Relaxed crystal structures

Si2O(PO4)2 (C2/m), relaxed in r2SCAN:
{"group": "I2/m", "cell": {"a": 5.936, "b": 11.646, "c": 5.305, "beta": 88.64}, "sites": [["Si", "4g", 0, 0.1372, 0], ["P", "4h", 0.5, 0.2208, 0], ["O", "2a", 0, 0, 0], ["O", "8j", 0.2962, 0.1467, 0.0593], ["O", "8j", 0.948, 0.1994, 0.2781]]}

Si2O(PO4)2 (R-3), relaxed in r2SCAN:
{"group": "R-3", "cell": {"a": 5.122, "c": 22.029}, "sites": [["Si", "6c", 0, 0, 0.0737], ["P", "6c", 0, 0, 0.2269], ["O", "3a", 0, 0, 0], ["O", "6c", 0, 0, 0.1592], ["O", "18f", 0.3636, 0.0928, 0.0798]]}

Si2O(PO4)2 (P-1), relaxed in r2SCAN:
{"group": "P-1", "cell": {"a": 4.614, "b": 4.883, "c": 6.92, "alpha": 102.76, "beta": 74.92, "gamma": 77.16}, "sites": [["Si", "2i", 0.7569, 0.0542, 0.2277], ["P", "2i", 0.2999, 0.6796, 0.3152], ["O", "1a", 0, 0, 0], ["O", "2i", -0.0059, 0.7371, 0.2652], ["O", "2i", 0.5018, 0.3678, 0.199], ["O", "2i", 0.4614, 0.9082, 0.2573], ["O", "2i", 0.7768, 0.271, 0.4459]]}

Si4O5(PO4)2 (P-1), relaxed in r2SCAN:
{"group": "P-1", "cell": {"a": 5.405, "b": 5.988, "c": 8.692, "alpha": 77.36, "beta": 79.97, "gamma": 102.82}, "sites": [["Si", "2i", 0.8799, 0.9498, 0.1903], ["Si", "2i", 0.2798, 0.7839, 0.3576], ["P", "2i", 0.9065, 0.4199, 0.2843], ["O", "1a", 0, 0, 0], ["O", "2i", 0.9402, 0.265, 0.1725], ["O", "2i", 0.8024, 0.6236, 0.2168], ["O", "2i", 0.1736, 0.5192, 0.3269], ["O", "2i", 0.7173, 0.2637, 0.4498], ["O", "2i", 0.0742, 0.9302, 0.3174], ["O", "2i", 0.5668, 0.9161, 0.2555]]}

Si2O(PO4)2 (I4/m), relaxed in r2SCAN:
{"group": "I4/m", "cell": {"a": 5.64, "c": 11.564}, "sites": [["Si", "4e", 0, 0, 0.1379], ["P", "4d", 0, 0.5, 0.25], ["O", "2a", 0, 0, 0], ["O", "16i", 0.2915, 0.0664, 0.1723]]}
